Relaxed structures: Fm-3m PbS(110) on I-42d CuGaSe2(101)

4 cells of PbS(110) on 3 of CuGaSe2(101), with [1-11] along [1-3-1]; the film is strained by +4.1% and −0.2% in the plane and −0.6% along its normal. The learned potential PET-MAD placed the film on the substrate, for up to three pairs of terminations. DFT then relaxed up to 6 Å on each side of the interface, with the rest of the substrate held and the rest of the film rigid, and the same atoms of each slab alone.

The interface (30 Cu, 30 Ga, 44 Pb, 44 S and 60 Se atoms), relaxed in r2SCAN+rVV10:
208
Lattice="8.3915 6.1885 0 -8.3915 6.1885 0 0 0 60.48" pbc="T T F"
Se -1.78 1.667 6.924
Se -4.577 7.855 6.924
Se 1.018 7.855 6.924
Cu -0.081 0.382 7.614
Cu -2.878 6.571 7.614
Cu 2.717 6.571 7.614
Cu -0.322 2.949 8.21
Cu -3.119 9.137 8.21
Cu 2.475 9.137 8.21
Se -6.889 5.226 8.507
Se -1.294 5.226 8.507
Se 4.3 5.226 8.507
Ga -5.51 7.199 9.016
Ga 0.085 7.199 9.016
Ga 5.679 7.199 9.016
Se 1.42 2.841 9.761
Se -1.377 9.029 9.761
Se 4.217 9.029 9.761
Ga -2.793 4.752 10.357
Ga 2.802 4.752 10.357
Ga 0.004 10.941 10.357
Se -4.199 6.607 10.996
Se 1.395 6.607 10.996
Se 6.989 6.607 10.996
Cu -0.005 2.265 11.599
Cu -2.803 8.454 11.599
Cu 2.792 8.454 11.599
Se -1.377 4.126 12.223
Se 4.217 4.126 12.223
Se 1.42 10.314 12.223
Cu -5.594 5.989 12.846
Cu 0 5.989 12.846
Cu 5.594 5.989 12.846
Se 1.399 1.654 13.451
Se -1.399 7.842 13.451
Se 4.196 7.842 13.451
Ga -2.797 3.527 14.094
Ga 2.797 3.527 14.094
Ga 0 9.715 14.094
Se -4.217 5.39 14.718
Se 1.377 5.39 14.718
Se 6.971 5.39 14.718
Ga 0 1.065 15.341
Ga -2.797 7.253 15.341
Ga 2.797 7.253 15.341
Se -1.399 2.938 15.985
Se -4.196 9.126 15.985
Se 1.399 9.126 15.985
Cu -5.594 4.791 16.589
Cu 0 4.791 16.589
Cu 5.594 4.791 16.589
Se -6.971 6.654 17.213
Se -1.377 6.654 17.213
Se 4.217 6.654 17.213
Cu -2.797 2.329 17.837
Cu 2.797 2.329 17.837
Cu 0 8.518 17.837
Se -4.196 4.183 18.441
Se 1.399 4.183 18.441
Se -1.399 10.371 18.441
Ga -2.797 6.055 19.084
Ga 2.797 6.055 19.084
Ga 0 12.244 19.084
Se -1.42 1.73 19.708
Se -4.217 7.919 19.708
Se 1.377 7.919 19.708
Ga 0 3.593 20.332
Ga -2.797 9.782 20.332
Ga 2.797 9.782 20.332
Se -6.993 5.466 20.975
Se -1.399 5.466 20.975
Se 4.196 5.466 20.975
Cu -5.594 7.32 21.579
Cu 0 7.32 21.579
Cu 5.594 7.32 21.579
Se 1.42 2.994 22.203
Se -1.377 9.183 22.203
Se 4.217 9.183 22.203
Cu -2.797 4.858 22.827
Cu 2.797 4.858 22.827
Cu 0 11.046 22.827
Se -4.196 6.711 23.431
Se 1.399 6.711 23.431
Se 6.993 6.711 23.431
Ga 0 2.396 24.074
Ga -2.797 8.584 24.074
Ga 2.797 8.584 24.074
Se -1.42 4.259 24.698
Se 4.174 4.259 24.698
Se 1.377 10.447 24.698
Ga -5.594 6.122 25.322
Ga 0 6.122 25.322
Ga 5.594 6.122 25.322
Se 1.405 1.807 25.981
Se -1.407 7.999 25.985
Se 4.19 7.964 25.975
Cu -2.799 3.624 26.562
Cu 2.861 3.621 26.63
Cu 0.024 9.831 26.577
Se -4.103 5.561 27.123
Se 1.433 5.5 27.18
Se 7.002 5.503 27.153
Cu -0.015 1.176 27.803
Cu 2.915 7.272 27.907
Cu -2.817 7.46 27.867
Se 1.532 9.181 28.317
Se -1.463 2.986 28.446
Se 4.139 3.056 28.61
Ga -5.565 4.953 28.918
Ga -0.14 4.981 28.919
Ga 5.622 4.919 29.057
Se -7.021 6.733 29.672
Se -1.394 6.87 29.731
Se 4.199 6.713 29.87
Ga 0.201 8.611 30.265
Ga 2.573 2.472 30.43
Ga -2.799 2.452 30.454
Se -0.927 10.713 30.526
Se -4.08 4.493 30.753
Se 0.931 4.202 30.897
S 1.51 8.394 32.122
S -1.926 2.134 32.547
Pb -6.229 5.451 32.614
Pb -1.895 5.712 32.648
Pb 2.463 5.88 32.599
S -5.641 8.193 32.679
Pb 6.264 5.423 32.954
S -2.065 8.426 33.056
Pb 0.303 2.532 34.568
S -4.075 5.215 34.62
S 0.289 5.394 34.598
Pb 0.088 8.574 34.643
Pb 4.41 8.659 34.719
S 0.037 11.556 34.677
Pb -3.976 8.443 34.94
S 4.299 5.099 35.033
S -1.973 2.492 36.606
S 2.05 2.51 36.933
Pb -6.173 5.329 36.9
Pb -1.911 5.4 36.884
Pb 2.237 5.386 36.87
Pb 6.412 5.353 36.889
S 2.336 8.722 36.942
S -1.881 8.61 36.984
Pb 0.136 2.348 38.959
S -4.06 5.443 38.959
S 0.136 5.443 38.959
S 4.332 5.443 38.959
Pb -4.06 8.537 38.959
Pb 0.136 8.537 38.959
Pb 4.332 8.537 38.959
S 0.136 11.631 38.959
S -1.962 2.348 41.048
S 2.234 2.348 41.048
Pb -6.158 5.443 41.048
Pb -1.962 5.443 41.048
Pb 2.234 5.443 41.048
Pb 6.43 5.443 41.048
S -1.962 8.537 41.048
S 2.234 8.537 41.048
Pb 0.136 2.348 43.136
S -4.06 5.443 43.136
S 0.136 5.443 43.136
S 4.332 5.443 43.136
Pb -4.06 8.537 43.136
Pb 0.136 8.537 43.136
Pb 4.332 8.537 43.136
S 0.136 11.631 43.136
S -1.962 2.348 45.224
S 2.234 2.348 45.224
Pb -6.158 5.443 45.224
Pb -1.962 5.443 45.224
Pb 2.234 5.443 45.224
Pb 6.43 5.443 45.224
S -1.962 8.537 45.224
S 2.234 8.537 45.224
Pb 0.136 2.348 47.313
S -4.06 5.443 47.313
S 0.136 5.443 47.313
S 4.332 5.443 47.313
Pb -4.06 8.537 47.313
Pb 0.136 8.537 47.313
Pb 4.332 8.537 47.313
S 0.136 11.631 47.313
S -1.956 2.134 49.303
S 2.239 2.134 49.303
Pb -6.165 5.612 49.329
Pb -1.97 5.612 49.329
Pb 2.226 5.612 49.329
Pb 6.422 5.612 49.329
S -1.956 8.322 49.303
S 2.239 8.322 49.303
Pb 0.14 2.473 51.632
Pb -4.056 8.662 51.632
Pb 0.14 8.662 51.632
Pb 4.336 8.662 51.632
S -4.067 5.61 51.702
S 0.129 5.61 51.702
S 4.325 5.61 51.702
S 0.129 11.799 51.702
S -1.952 2.297 53.458
S 2.244 2.297 53.458
Pb -6.162 5.831 53.521
Pb -1.966 5.831 53.521
Pb 2.23 5.831 53.521
Pb 6.426 5.831 53.521
S -1.952 8.485 53.458
S 2.244 8.485 53.458

The strained slab of Fm-3m PbS(110) alone (44 Pb and 44 S atoms), relaxed in r2SCAN+rVV10:
88
Lattice="8.3915 6.1885 0 -8.3915 6.1885 0 0 0 34.56" pbc="T T F"
Pb -6.154 4.971 6.906
Pb 2.237 4.97 6.907
Pb -1.958 5.522 6.914
Pb 6.433 5.521 6.913
S -1.959 2.011 6.996
S 2.237 2.331 6.976
S -1.958 8.2 6.995
S 2.237 8.52 6.978
S -4.049 5.212 8.724
S 0.131 5.211 8.725
S 4.344 5.212 8.724
S 0.131 11.399 8.724
Pb 0.138 2.182 8.812
Pb -4.056 8.37 8.812
Pb 0.138 8.37 8.813
Pb 4.336 8.37 8.813
S -1.959 2.567 11.119
S 2.238 2.567 11.144
Pb -6.155 5.281 11.108
Pb -1.96 5.256 11.082
Pb 2.237 5.281 11.108
Pb 6.432 5.255 11.082
S -1.959 8.755 11.119
S 2.237 8.755 11.144
Pb 0.139 2.344 13.113
S -4.057 5.438 13.113
S 0.139 5.438 13.113
S 4.334 5.438 13.113
Pb -4.057 8.533 13.113
Pb 0.139 8.533 13.113
Pb 4.335 8.533 13.113
S 0.139 11.627 13.113
S -1.959 2.344 15.201
S 2.237 2.344 15.201
Pb -6.155 5.438 15.201
Pb -1.959 5.438 15.201
Pb 2.237 5.438 15.201
Pb 6.432 5.438 15.201
S -1.959 8.533 15.201
S 2.237 8.533 15.201
Pb 0.139 2.344 17.289
S -4.057 5.438 17.289
S 0.139 5.438 17.289
S 4.334 5.438 17.289
Pb -4.057 8.533 17.289
Pb 0.139 8.533 17.289
Pb 4.335 8.533 17.289
S 0.139 11.627 17.289
S -1.959 2.344 19.378
S 2.237 2.344 19.378
Pb -6.155 5.438 19.378
Pb -1.959 5.438 19.378
Pb 2.237 5.438 19.378
Pb 6.432 5.438 19.378
S -1.959 8.533 19.378
S 2.237 8.533 19.378
Pb 0.139 2.344 21.466
S -4.057 5.438 21.466
S 0.139 5.438 21.466
S 4.334 5.438 21.466
Pb -4.057 8.533 21.466
Pb 0.139 8.533 21.466
Pb 4.335 8.533 21.466
S 0.139 11.627 21.466
S -1.954 2.13 23.456
S 2.242 2.13 23.456
Pb -6.163 5.608 23.482
Pb -1.967 5.608 23.482
Pb 2.229 5.608 23.482
Pb 6.425 5.608 23.482
S -1.954 8.318 23.456
S 2.242 8.318 23.456
Pb 0.142 2.469 25.785
Pb -4.053 8.657 25.785
Pb 0.142 8.657 25.785
Pb 4.338 8.657 25.785
S -4.064 5.606 25.855
S 0.131 5.606 25.855
S 4.327 5.606 25.855
S 0.131 11.794 25.855
S -1.949 2.292 27.612
S 2.247 2.292 27.612
S -1.949 8.481 27.612
S 2.247 8.481 27.612
Pb -6.159 5.827 27.674
Pb -1.963 5.827 27.674
Pb 2.233 5.827 27.674
Pb 6.428 5.827 27.674

The interface (30 Cu, 30 Ga, 44 Pb, 44 S and 60 Se atoms), relaxed in r2SCAN+rVV10:
208
Lattice="8.3915 6.1885 0 -8.3915 6.1885 0 0 0 60.48" pbc="T T F"
Se -6.977 5.305 6.872
Se -1.382 5.305 6.872
Se 4.212 5.305 6.872
Se 1.314 2.914 7.884
Se -1.483 9.103 7.884
Se 4.111 9.103 7.884
Ga -5.987 7.027 8.061
Ga -0.393 7.027 8.061
Ga 5.201 7.027 8.061
Ga -2.809 4.657 8.657
Ga 2.785 4.657 8.657
Ga -0.012 10.845 8.657
Se -4.11 6.612 9.436
Se 1.484 6.612 9.436
Se 7.079 6.612 9.436
Cu 0.112 2.336 9.877
Cu -2.685 8.524 9.877
Cu 2.91 8.524 9.877
Se -1.396 4.105 10.574
Se 4.198 4.105 10.574
Se 1.401 10.294 10.574
Cu -5.627 5.978 11.19
Cu -0.032 5.978 11.19
Cu 5.562 5.978 11.19
Se 1.394 1.666 11.808
Se -1.404 7.855 11.808
Se 4.191 7.855 11.808
Ga -2.797 3.527 12.449
Ga 2.797 3.527 12.449
Ga 0 9.715 12.449
Se -4.217 5.39 13.073
Se 1.377 5.39 13.073
Se 6.971 5.39 13.073
Ga 0 1.065 13.697
Ga -2.797 7.253 13.697
Ga 2.797 7.253 13.697
Se -1.399 2.938 14.34
Se -4.196 9.126 14.34
Se 1.399 9.126 14.34
Cu -5.594 4.791 14.944
Cu 0 4.791 14.944
Cu 5.594 4.791 14.944
Se -6.971 6.654 15.568
Se -1.377 6.654 15.568
Se 4.217 6.654 15.568
Cu -2.797 2.329 16.192
Cu 2.797 2.329 16.192
Cu 0 8.518 16.192
Se -4.196 4.183 16.796
Se 1.399 4.183 16.796
Se -1.399 10.371 16.796
Ga -2.797 6.055 17.439
Ga 2.797 6.055 17.439
Ga 0 12.244 17.439
Se -1.42 1.73 18.063
Se -4.217 7.919 18.063
Se 1.377 7.919 18.063
Ga 0 3.593 18.687
Ga -2.797 9.782 18.687
Ga 2.797 9.782 18.687
Se -6.993 5.466 19.33
Se -1.399 5.466 19.33
Se 4.196 5.466 19.33
Cu -5.594 7.32 19.934
Cu 0 7.32 19.934
Cu 5.594 7.32 19.934
Se 1.42 2.994 20.558
Se -1.377 9.183 20.558
Se 4.217 9.183 20.558
Cu -2.797 4.858 21.182
Cu 2.797 4.858 21.182
Cu 0 11.046 21.182
Se -4.196 6.711 21.786
Se 1.399 6.711 21.786
Se 6.993 6.711 21.786
Ga 0 2.396 22.429
Ga -2.797 8.584 22.429
Ga 2.797 8.584 22.429
Se -1.42 4.259 23.053
Se 4.174 4.259 23.053
Se 1.377 10.447 23.053
Ga -5.594 6.122 23.677
Ga 0 6.122 23.677
Ga 5.594 6.122 23.677
Se 1.399 1.806 24.32
Se -1.399 7.995 24.32
Se 4.196 7.995 24.32
Cu -2.797 3.66 24.925
Cu 2.797 3.66 24.925
Cu 0 9.848 24.925
Se -4.174 5.523 25.548
Se 1.42 5.523 25.548
Se 7.014 5.523 25.548
Cu 0.011 1.184 26.183
Cu -2.759 7.36 26.221
Cu 2.823 7.374 26.2
Se -1.383 3.066 26.736
Se -4.198 9.217 26.729
Se 1.406 9.234 26.757
Ga 5.651 4.842 27.425
Ga -5.61 4.923 27.412
Ga -0.02 4.938 27.397
Se 4.317 6.777 27.99
Se -7.119 6.701 28.103
Se -1.313 6.857 28.088
Ga 2.691 2.43 28.523
Ga -2.733 2.52 28.659
Ga 0.162 8.689 28.772
Se 1.353 4.317 29.277
Se -4.205 4.365 29.306
Cu 2.587 6.272 29.433
Cu -3.18 6.465 29.393
Se -1.403 10.476 29.378
Cu 0.054 12.258 30.191
Se -1.405 1.862 30.544
Se -4.516 8.052 30.488
Se 1.772 8.173 30.486
Cu -3.121 9.91 30.904
Cu -0.139 3.759 31.122
Cu -5.56 4.149 31.422
S 0.875 11.294 32.108
Pb 4.904 7.578 32.61
Pb 1.01 1.484 32.666
S 4.845 4.748 32.796
S 0.389 5.038 32.829
S -3.741 4.405 32.889
Pb 0.462 7.736 32.987
Pb -3.428 7.121 33.057
S -1.401 1.281 34.552
Pb 2.725 4.606 34.634
Pb -1.485 10.846 34.618
Pb -1.44 4.409 34.845
Pb -5.7 4.473 34.822
S -5.553 7.447 34.81
S 2.643 7.506 34.757
S -1.571 7.308 35.126
S 4.877 4.697 36.746
S -3.739 4.61 36.925
Pb 4.778 7.508 36.906
Pb 0.602 1.285 36.988
S 0.604 4.645 36.995
Pb -3.599 7.505 36.998
Pb 0.592 7.478 36.972
S 0.54 10.902 37.042
S -1.525 1.413 39.019
Pb -5.721 4.507 39.019
Pb -1.525 4.507 39.019
Pb 2.67 4.507 39.019
S -5.721 7.602 39.019
S -1.525 7.602 39.019
S 2.67 7.602 39.019
Pb -1.525 10.696 39.019
Pb 0.573 1.413 41.107
S -3.623 4.507 41.107
S 0.573 4.507 41.107
S 4.768 4.507 41.107
Pb -3.623 7.602 41.107
Pb 0.573 7.602 41.107
Pb 4.768 7.602 41.107
S 0.573 10.696 41.107
S -1.525 1.413 43.195
Pb -5.721 4.507 43.195
Pb -1.525 4.507 43.195
Pb 2.67 4.507 43.195
S -5.721 7.602 43.195
S -1.525 7.602 43.195
S 2.67 7.602 43.195
Pb -1.525 10.696 43.195
Pb 0.573 1.413 45.284
S -3.623 4.507 45.284
S 0.573 4.507 45.284
S 4.768 4.507 45.284
Pb -3.623 7.602 45.284
Pb 0.573 7.602 45.284
Pb 4.768 7.602 45.284
S 0.573 10.696 45.284
S -1.525 1.413 47.372
Pb -5.721 4.507 47.372
Pb -1.525 4.507 47.372
Pb 2.67 4.507 47.372
S -5.721 7.602 47.372
S -1.525 7.602 47.372
S 2.67 7.602 47.372
Pb -1.525 10.696 47.372
Pb 0.565 1.583 49.388
S -3.618 4.293 49.362
S 0.578 4.293 49.362
S 4.774 4.293 49.362
Pb -3.631 7.771 49.388
Pb 0.565 7.771 49.388
Pb 4.761 7.771 49.388
S 0.578 10.481 49.362
Pb -5.717 4.632 51.691
Pb -1.521 4.632 51.691
Pb 2.674 4.632 51.691
Pb -1.521 10.821 51.691
S -1.532 1.581 51.761
S -5.728 7.769 51.761
S -1.532 7.769 51.761
S 2.663 7.769 51.761
S -3.613 4.456 53.518
S 0.583 4.456 53.518
S 4.778 4.456 53.518
S 0.583 10.644 53.518
Pb 0.569 1.802 53.58
Pb -3.627 7.99 53.58
Pb 0.569 7.99 53.58
Pb 4.764 7.99 53.58
